Relaxed structures from a DFT study of Ti on W's site beside O on Se's site in free-standing monolayer 2H-WSe2

They can include metastable forms and reference structures, such as a clean host or a free molecule. Learned potentials proposed many of the starting structures, and made any amorphous part.

A slab (OSe71TiW35, charge -2), relaxed in HSE06:
108
Lattice="19.7233 0 0 -9.8616 17.0809 0 0 0 19" pbc="T T F"
Se 0 1.911 7.691
Se 3.277 1.911 7.922
Se 16.446 1.911 7.922
Se -1.655 4.747 7.91
Se 1.656 4.747 7.909
Se 0 7.604 7.942
Se -8.232 16.127 7.935
Se -4.926 16.127 7.946
Se 4.926 16.127 7.946
Se 8.232 16.127 7.934
Se 6.569 1.901 7.971
Se 9.862 1.901 7.984
Se 13.155 1.901 7.971
Se 4.936 4.75 7.962
Se 8.219 4.745 7.987
Se 11.505 4.745 7.987
Se 14.787 4.75 7.961
Se -3.289 7.592 7.965
Se 3.289 7.592 7.965
Se 6.575 7.593 7.986
Se 9.862 7.592 7.993
Se 13.148 7.593 7.986
Se -4.931 10.438 7.981
Se -1.645 10.442 7.972
Se 1.645 10.442 7.972
Se 4.931 10.438 7.981
Se 8.217 10.437 7.988
Se 11.507 10.437 7.988
Se -6.576 13.283 7.967
Se -3.287 13.284 7.975
Se 0 13.286 7.975
Se 3.287 13.284 7.975
Se 6.576 13.283 7.966
Se 9.862 13.277 7.967
Se -1.642 16.132 7.974
Se 1.642 16.132 7.974
Ti 0 0.15 9.53
W -1.54 2.812 9.503
W 1.54 2.813 9.503
W 3.287 0.011 9.581
W 9.862 -0.001 9.638
W 16.436 0.011 9.581
W 8.21 2.844 9.641
W 11.514 2.844 9.641
W 4.903 2.853 9.611
W 14.821 2.853 9.611
W -3.276 5.682 9.609
W 0 5.684 9.572
W 3.277 5.682 9.609
W 6.567 5.692 9.64
W 9.862 5.692 9.65
W 13.156 5.692 9.64
W -4.922 8.537 9.639
W -1.639 8.535 9.621
W 1.639 8.535 9.621
W 4.923 8.537 9.639
W 8.215 8.54 9.65
W 11.508 8.54 9.65
W -6.568 11.393 9.641
W -3.285 11.386 9.636
W 0 11.386 9.633
W 3.285 11.386 9.636
W 6.568 11.393 9.641
W 9.862 11.391 9.642
W -4.935 14.241 9.625
W -1.643 14.234 9.635
W 1.643 14.234 9.635
W 4.935 14.241 9.625
W 8.223 14.226 9.617
W 11.5 14.226 9.617
W -3.296 17.077 9.625
W 3.296 17.077 9.625
O 0 1.927 10.499
Se 3.177 1.907 11.221
Se 16.546 1.907 11.222
Se -1.6 4.67 11.228
Se 1.6 4.669 11.228
Se -8.268 16.2 11.229
Se 8.268 16.2 11.228
Se 6.537 1.897 11.283
Se 9.862 1.896 11.298
Se 13.186 1.897 11.283
Se 4.904 4.733 11.282
Se 8.208 4.74 11.303
Se 11.515 4.739 11.303
Se 14.82 4.733 11.282
Se -3.269 7.568 11.284
Se 0 7.556 11.265
Se 3.269 7.568 11.284
Se 6.564 7.588 11.303
Se 9.862 7.592 11.309
Se 13.16 7.588 11.303
Se -4.926 10.438 11.299
Se -1.641 10.428 11.29
Se 1.641 10.428 11.29
Se 4.926 10.438 11.299
Se 8.215 10.447 11.303
Se 11.509 10.447 11.303
Se -6.584 13.307 11.292
Se -3.295 13.292 11.291
Se 0 13.285 11.294
Se 3.295 13.292 11.291
Se 6.584 13.307 11.292
Se 9.862 13.306 11.288
Se -1.654 16.135 11.292
Se 1.654 16.135 11.292
Se 4.963 16.15 11.274
Se -4.963 16.15 11.274

A slab (OSe71TiW35, charge +2), relaxed in rev-vdW-DF2:
108
Lattice="19.8263 0 0 -9.9132 17.1701 0 0 0 19" pbc="T T F"
Se 0.001 1.933 7.668
Se 3.291 1.907 7.903
Se 13.212 1.912 7.948
Se 16.517 1.924 7.897
Se -1.675 4.779 7.884
Se 1.668 4.806 7.86
Se 4.971 4.771 7.933
Se 14.859 4.774 7.937
Se -3.313 7.641 7.924
Se 3.309 7.637 7.931
Se 6.612 7.636 7.947
Se 0 7.654 7.905
Se -1.655 10.498 7.938
Se 1.652 10.504 7.934
Se -6.583 13.332 7.94
Se 6.581 13.34 7.939
Se 0.003 13.357 7.946
Se 3.292 13.353 7.946
Se -4.919 16.205 7.927
Se 1.643 16.222 7.946
Se 4.935 16.216 7.938
Se 6.606 1.916 7.952
Se 9.917 1.914 7.96
Se 8.262 4.77 7.958
Se 11.56 4.775 7.956
Se 9.915 7.632 7.964
Se 13.21 7.63 7.953
Se -4.953 10.486 7.955
Se 4.957 10.488 7.952
Se 8.263 10.493 7.96
Se 11.561 10.498 7.961
Se -3.296 13.355 7.951
Se 9.918 13.379 7.962
Se -8.247 16.214 7.986
Se -1.645 16.219 7.951
Se 8.248 16.206 7.958
W -1.563 2.826 9.5
W 1.56 2.883 9.485
W 6.613 0.007 9.63
W 9.913 0.002 9.639
W 13.208 0.001 9.629
W 16.514 0.025 9.595
Ti -0.039 0.197 9.599
W 4.911 2.858 9.612
W 8.257 2.86 9.641
W 11.573 2.872 9.641
W 14.889 2.862 9.614
W -3.297 5.73 9.6
W -0.001 5.719 9.557
W 3.298 5.707 9.596
W 6.605 5.732 9.632
W 9.91 5.722 9.645
W 13.219 5.722 9.635
W -1.651 8.577 9.609
W 1.648 8.59 9.608
W 4.952 8.576 9.63
W 8.256 8.583 9.643
W 11.57 8.591 9.644
W 14.873 8.572 9.632
W -6.605 11.441 9.64
W -3.297 11.446 9.632
W -0.003 11.443 9.625
W 3.299 11.443 9.63
W 6.608 11.448 9.637
W 9.909 11.466 9.643
W -8.204 14.289 9.634
W -4.955 14.312 9.632
W -1.644 14.308 9.634
W 1.649 14.316 9.633
W 4.943 14.307 9.628
W 8.216 14.287 9.629
W -6.558 17.16 9.606
O 0.026 1.95 10.485
Se 3.18 1.922 11.245
Se -1.613 4.707 11.232
Se 1.609 4.726 11.241
Se 8.264 16.246 11.244
Se -8.263 16.259 11.237
Se 6.576 1.918 11.307
Se 9.917 1.912 11.323
Se 13.242 1.911 11.312
Se 16.623 1.935 11.26
Se 4.933 4.764 11.296
Se 8.249 4.769 11.323
Se 11.57 4.774 11.328
Se 14.896 4.767 11.298
Se -3.287 7.616 11.305
Se 0.002 7.604 11.276
Se 3.284 7.61 11.293
Se 6.598 7.631 11.325
Se 9.914 7.633 11.326
Se 13.224 7.626 11.323
Se -4.944 10.481 11.316
Se -1.648 10.477 11.307
Se 1.646 10.484 11.308
Se 4.949 10.484 11.314
Se 8.257 10.496 11.323
Se 11.564 10.5 11.325
Se -6.581 13.341 11.332
Se 0.004 13.349 11.316
Se -3.298 13.355 11.315
Se 3.295 13.352 11.316
Se 6.58 13.35 11.325
Se 9.915 13.389 11.309
Se -4.939 16.221 11.319
Se -1.652 16.218 11.319
Se 1.652 16.221 11.323
Se 4.961 16.232 11.297

A slab (OSe71TiW35, charge +1, net moment 1 μB), relaxed in rev-vdW-DF2:
108
Lattice="19.8263 0 0 -9.9132 17.1701 0 0 0 19" pbc="T T F"
Se 0.001 1.929 7.669
Se 3.299 1.913 7.904
Se 16.518 1.922 7.898
Se -1.672 4.779 7.885
Se 1.669 4.793 7.872
Se 4.97 4.772 7.936
Se 14.858 4.774 7.939
Se -3.311 7.637 7.929
Se 3.309 7.635 7.933
Se 0 7.652 7.908
Se -1.654 10.498 7.94
Se 1.652 10.501 7.938
Se -6.581 13.334 7.94
Se 6.581 13.338 7.94
Se 0.001 13.357 7.949
Se 3.293 13.353 7.949
Se -4.922 16.208 7.931
Se 1.643 16.221 7.949
Se 4.932 16.215 7.938
Se 6.608 1.914 7.953
Se 9.915 1.915 7.962
Se 13.215 1.912 7.951
Se 8.264 4.77 7.961
Se 11.561 4.773 7.959
Se 6.613 7.634 7.952
Se 9.914 7.633 7.966
Se 13.212 7.632 7.955
Se -4.954 10.487 7.956
Se 4.956 10.488 7.954
Se 8.264 10.495 7.961
Se 11.562 10.498 7.963
Se -3.295 13.354 7.952
Se 9.917 13.383 7.965
Se -8.245 16.213 7.98
Se -1.643 16.219 7.951
Se 8.247 16.209 7.964
W -1.568 2.831 9.501
W 1.562 2.861 9.493
W 3.345 0.001 9.602
W 6.616 0.003 9.631
W 9.913 0.002 9.64
W 13.207 0.001 9.63
W 16.508 0.021 9.595
Ti -0.019 0.204 9.595
W 4.922 2.863 9.614
W 8.256 2.862 9.642
W 11.574 2.868 9.641
W 14.895 2.863 9.615
W -3.296 5.723 9.601
W 0 5.719 9.56
W 3.298 5.711 9.599
W 6.606 5.728 9.634
W 9.912 5.723 9.646
W 13.218 5.724 9.636
W -4.952 8.574 9.632
W -1.651 8.579 9.61
W 1.649 8.585 9.61
W 4.952 8.576 9.631
W 8.257 8.587 9.643
W 11.57 8.59 9.644
W -6.605 11.444 9.64
W -3.297 11.445 9.632
W -0.001 11.444 9.626
W 3.298 11.445 9.631
W 6.608 11.446 9.638
W 9.911 11.468 9.643
W -8.203 14.29 9.633
W -4.951 14.311 9.631
W -1.646 14.311 9.635
W 1.649 14.314 9.634
W 4.946 14.308 9.629
W 8.209 14.292 9.63
O 0.013 1.946 10.49
Se 3.19 1.926 11.249
Se -1.611 4.707 11.234
Se 1.61 4.717 11.24
Se -8.263 16.258 11.235
Se 8.264 16.251 11.238
Se 6.578 1.915 11.308
Se 9.915 1.912 11.322
Se 13.245 1.912 11.31
Se 16.625 1.933 11.259
Se 4.933 4.765 11.298
Se 8.252 4.77 11.323
Se 11.572 4.772 11.326
Se 14.894 4.766 11.298
Se -3.286 7.613 11.302
Se 0.001 7.603 11.276
Se 3.286 7.61 11.296
Se 6.599 7.63 11.323
Se 9.914 7.634 11.325
Se 13.225 7.627 11.322
Se -4.945 10.482 11.315
Se -1.647 10.478 11.306
Se 1.647 10.481 11.307
Se 4.948 10.484 11.313
Se 8.259 10.499 11.323
Se 11.565 10.501 11.323
Se -6.579 13.344 11.331
Se 0.002 13.349 11.314
Se 6.58 13.349 11.325
Se -3.297 13.354 11.315
Se 3.297 13.353 11.315
Se 9.914 13.394 11.305
Se -4.945 16.225 11.312
Se -1.651 16.218 11.32
Se 1.652 16.22 11.321
Se 4.958 16.232 11.299

A slab (OSe71TiW35), relaxed in rev-vdW-DF2:
108
Lattice="19.8263 0 0 -9.9132 17.1701 0 0 0 19" pbc="T T F"
Se -0.001 1.926 7.668
Se 3.307 1.919 7.904
Se 16.519 1.919 7.905
Se -1.67 4.78 7.889
Se 1.669 4.779 7.888
Se 4.968 4.773 7.944
Se 14.858 4.773 7.945
Se -3.309 7.635 7.938
Se 3.31 7.635 7.938
Se 0 7.651 7.915
Se -1.652 10.498 7.947
Se 1.653 10.498 7.947
Se -6.579 13.336 7.946
Se 6.579 13.336 7.946
Se -4.927 16.212 7.941
Se 4.926 16.212 7.943
Se 6.609 1.912 7.959
Se 9.913 1.914 7.971
Se 13.217 1.912 7.96
Se 8.265 4.771 7.967
Se 11.562 4.771 7.967
Se 6.613 7.633 7.962
Se 9.913 7.633 7.973
Se 13.214 7.633 7.962
Se -4.954 10.488 7.961
Se 4.954 10.488 7.962
Se 8.264 10.498 7.969
Se 11.562 10.498 7.969
Se -3.293 13.353 7.957
Se 0 13.357 7.957
Se 3.293 13.353 7.958
Se 9.912 13.387 7.973
Se -8.244 16.211 7.974
Se -1.642 16.219 7.956
Se 1.642 16.219 7.957
Se 8.242 16.211 7.974
W -1.568 2.835 9.503
W 1.567 2.835 9.503
W 3.328 0.016 9.6
W 6.62 0 9.636
W 9.913 0 9.646
W 13.206 0 9.637
W 16.497 0.016 9.601
Ti 0 0.208 9.591
W 4.928 2.865 9.619
W 8.253 2.865 9.647
W 11.573 2.865 9.648
W 14.898 2.866 9.62
W -3.297 5.717 9.607
W 0 5.72 9.565
W 3.297 5.716 9.606
W 6.607 5.724 9.641
W 13.219 5.725 9.641
W -4.95 8.577 9.638
W -1.649 8.58 9.616
W 1.65 8.58 9.616
W 4.951 8.576 9.638
W 8.257 8.589 9.65
W 11.569 8.59 9.65
W -6.605 11.445 9.644
W -3.297 11.445 9.637
W 0 11.444 9.632
W 3.298 11.445 9.638
W 6.605 11.445 9.644
W 9.913 11.469 9.648
W -8.203 14.295 9.635
W -4.947 14.308 9.634
W -1.648 14.313 9.64
W 1.648 14.313 9.641
W 4.947 14.308 9.636
W 8.202 14.295 9.635
W 9.913 5.723 9.652
O -0.001 1.941 10.492
Se -1.61 4.707 11.238
Se 1.61 4.707 11.238
Se -8.264 16.257 11.234
Se 8.263 16.257 11.235
Se 3.199 1.93 11.26
Se 6.578 1.912 11.312
Se 9.913 1.912 11.326
Se 13.247 1.913 11.313
Se 16.628 1.93 11.261
Se 4.932 4.766 11.303
Se 8.253 4.77 11.329
Se 11.573 4.77 11.33
Se 14.894 4.766 11.304
Se -3.285 7.611 11.304
Se 0 7.601 11.281
Se 3.286 7.61 11.303
Se 6.6 7.628 11.326
Se 9.913 7.635 11.33
Se 13.227 7.629 11.326
Se -4.946 10.484 11.319
Se -1.647 10.479 11.311
Se 1.647 10.478 11.311
Se 4.946 10.483 11.319
Se 8.261 10.502 11.327
Se 11.566 10.502 11.327
Se -6.58 13.348 11.331
Se 0 13.349 11.319
Se 6.579 13.347 11.332
Se -3.297 13.354 11.319
Se 3.297 13.354 11.32
Se 9.913 13.399 11.306
Se -4.954 16.23 11.306
Se -1.652 16.218 11.326
Se 1.651 16.218 11.327
Se 4.953 16.23 11.308

A slab (OSe71TiW35, charge -1, net moment 1 μB), relaxed in rev-vdW-DF2:
108
Lattice="19.8263 0 0 -9.9132 17.1701 0 0 0 19" pbc="T T F"
Se 0 1.93 7.669
Se 3.299 1.919 7.905
Se 16.528 1.919 7.905
Se -1.667 4.778 7.889
Se 1.667 4.779 7.889
Se 4.964 4.773 7.945
Se 14.862 4.773 7.945
Se -3.308 7.634 7.943
Se 0 7.648 7.92
Se 3.308 7.634 7.944
Se -6.592 13.343 7.948
Se 6.592 13.343 7.948
Se -8.257 16.21 7.947
Se -4.938 16.211 7.936
Se 4.938 16.211 7.936
Se 8.257 16.211 7.948
Se 6.605 1.911 7.957
Se 9.913 1.912 7.969
Se 13.222 1.911 7.957
Se 8.263 4.771 7.969
Se 11.564 4.77 7.969
Se 6.611 7.633 7.966
Se 9.913 7.633 7.974
Se 13.215 7.633 7.966
Se -4.955 10.49 7.963
Se -1.653 10.498 7.951
Se 1.653 10.498 7.951
Se 4.955 10.49 7.963
Se 8.261 10.496 7.97
Se 11.565 10.496 7.97
Se -3.298 13.353 7.958
Se 0 13.356 7.958
Se 3.298 13.353 7.958
Se 9.913 13.368 7.965
Se -1.646 16.218 7.958
Se 1.647 16.218 7.958
W -1.555 2.834 9.504
W 1.555 2.835 9.504
W 3.316 0.011 9.592
W 9.913 0 9.644
W 16.51 0.011 9.593
Ti 0 0.178 9.56
W 4.927 2.865 9.617
W 8.253 2.862 9.646
W 11.574 2.861 9.646
W 14.9 2.865 9.617
W -3.295 5.715 9.61
W 0 5.717 9.569
W 3.295 5.715 9.61
W 6.603 5.723 9.642
W 13.223 5.723 9.642
W -4.948 8.579 9.64
W -1.648 8.58 9.62
W 1.648 8.58 9.62
W 4.949 8.579 9.64
W -6.602 11.448 9.644
W -3.3 11.445 9.639
W 0 11.445 9.635
W 3.3 11.445 9.639
W 6.602 11.449 9.644
W 9.913 11.459 9.646
W -8.229 14.301 9.628
W -4.952 14.311 9.632
W -1.649 14.31 9.639
W 1.649 14.31 9.639
W 4.953 14.311 9.632
W 8.229 14.302 9.628
W -3.304 17.168 9.632
W 3.304 17.168 9.632
W 9.913 5.723 9.652
W 8.258 8.588 9.651
W 11.568 8.588 9.651
O 0 1.943 10.503
Se -1.609 4.701 11.245
Se 1.609 4.702 11.245
Se -8.286 16.269 11.243
Se 8.286 16.27 11.243
Se 3.193 1.923 11.252
Se 6.574 1.91 11.31
Se 9.913 1.909 11.324
Se 13.252 1.91 11.31
Se 16.633 1.923 11.252
Se 4.93 4.761 11.304
Se 8.252 4.767 11.327
Se 11.574 4.767 11.327
Se 14.896 4.761 11.304
Se -3.285 7.609 11.306
Se 0 7.598 11.285
Se 3.285 7.609 11.306
Se 6.599 7.629 11.325
Se 9.913 7.634 11.331
Se 13.228 7.628 11.325
Se -4.948 10.488 11.321
Se -1.648 10.48 11.312
Se 1.648 10.48 11.312
Se 4.948 10.488 11.321
Se 8.259 10.503 11.327
Se 11.567 10.503 11.327
Se -6.596 13.361 11.323
Se -3.303 13.357 11.317
Se 0 13.351 11.319
Se 3.303 13.357 11.317
Se 6.597 13.361 11.324
Se 9.913 13.389 11.306
Se -4.971 16.232 11.303
Se -1.657 16.219 11.32
Se 1.657 16.219 11.321
Se 4.971 16.232 11.303

A slab (OSe71TiW35, charge -2), relaxed in rev-vdW-DF2:
108
Lattice="19.8263 0 0 -9.9132 17.1701 0 0 0 19" pbc="T T F"
Se 0 1.92 7.67
Se 3.292 1.92 7.905
Se 16.534 1.92 7.906
Se -1.664 4.773 7.891
Se 1.664 4.774 7.891
Se 4.96 4.773 7.945
Se 14.866 4.773 7.946
Se -3.306 7.633 7.947
Se 0 7.645 7.924
Se 3.306 7.633 7.947
Se -6.608 13.353 7.947
Se 6.608 13.353 7.947
Se 9.913 13.351 7.949
Se -8.274 16.211 7.914
Se -4.951 16.21 7.927
Se 4.951 16.211 7.928
Se 8.273 16.211 7.915
Se 6.602 1.91 7.954
Se 9.913 1.91 7.967
Se 13.225 1.91 7.955
Se 8.261 4.77 7.97
Se 11.566 4.769 7.971
Se 6.609 7.633 7.968
Se 9.913 7.632 7.975
Se 13.218 7.633 7.968
Se -4.956 10.492 7.962
Se -1.653 10.497 7.953
Se 1.653 10.497 7.953
Se 4.956 10.493 7.962
Se 8.259 10.494 7.97
Se 11.567 10.494 7.969
Se -3.303 13.353 7.956
Se 0 13.355 7.956
Se 3.304 13.353 7.956
Se -1.65 16.216 7.956
Se 1.651 16.216 7.957
Ti 0 0.145 9.529
W -1.543 2.829 9.505
W 1.543 2.829 9.505
W 3.303 0.005 9.582
W 16.524 0.005 9.583
W 4.927 2.865 9.614
W 8.251 2.858 9.643
W 11.575 2.858 9.644
W 14.9 2.865 9.615
W -3.291 5.713 9.613
W 0 5.714 9.573
W 3.291 5.713 9.612
W 6.6 5.722 9.642
W 13.226 5.722 9.642
W -4.947 8.582 9.641
W -1.647 8.58 9.623
W 1.647 8.58 9.623
W 4.947 8.582 9.641
W -3.302 11.446 9.638
W 0 11.446 9.635
W 3.301 11.446 9.638
W -6.601 11.455 9.642
W 6.601 11.455 9.642
W 9.913 11.454 9.643
W -8.261 14.306 9.617
W -4.959 14.315 9.627
W -1.652 14.308 9.636
W 1.652 14.308 9.636
W 4.96 14.315 9.627
W 8.261 14.306 9.618
W -3.314 17.165 9.627
W 0 17.168 9.64
W 3.314 17.165 9.627
W 9.913 5.722 9.652
W 8.257 8.587 9.651
W 11.569 8.587 9.651
O 0 1.94 10.514
Se 3.19 1.915 11.241
Se 16.637 1.915 11.242
Se -8.313 16.285 11.249
Se 8.313 16.285 11.249
Se 6.57 1.905 11.305
Se 9.913 1.905 11.32
Se 13.256 1.905 11.306
Se -1.608 4.695 11.251
Se 1.608 4.695 11.25
Se 4.928 4.757 11.304
Se 8.25 4.764 11.324
Se 11.576 4.764 11.325
Se 14.899 4.757 11.304
Se -3.285 7.609 11.307
Se 0 7.597 11.287
Se 3.285 7.608 11.306
Se 6.597 7.628 11.324
Se 9.913 7.633 11.33
Se 13.229 7.629 11.324
Se -4.951 10.494 11.32
Se -1.649 10.483 11.312
Se 1.649 10.483 11.312
Se 4.951 10.494 11.321
Se 8.258 10.505 11.324
Se 11.568 10.505 11.324
Se -6.617 13.378 11.313
Se -3.311 13.361 11.313
Se 0 13.353 11.316
Se 3.311 13.361 11.313
Se 6.618 13.378 11.314
Se 9.913 13.38 11.307
Se -4.989 16.233 11.296
Se -1.663 16.218 11.313
Se 1.663 16.218 11.314
Se 4.989 16.233 11.296
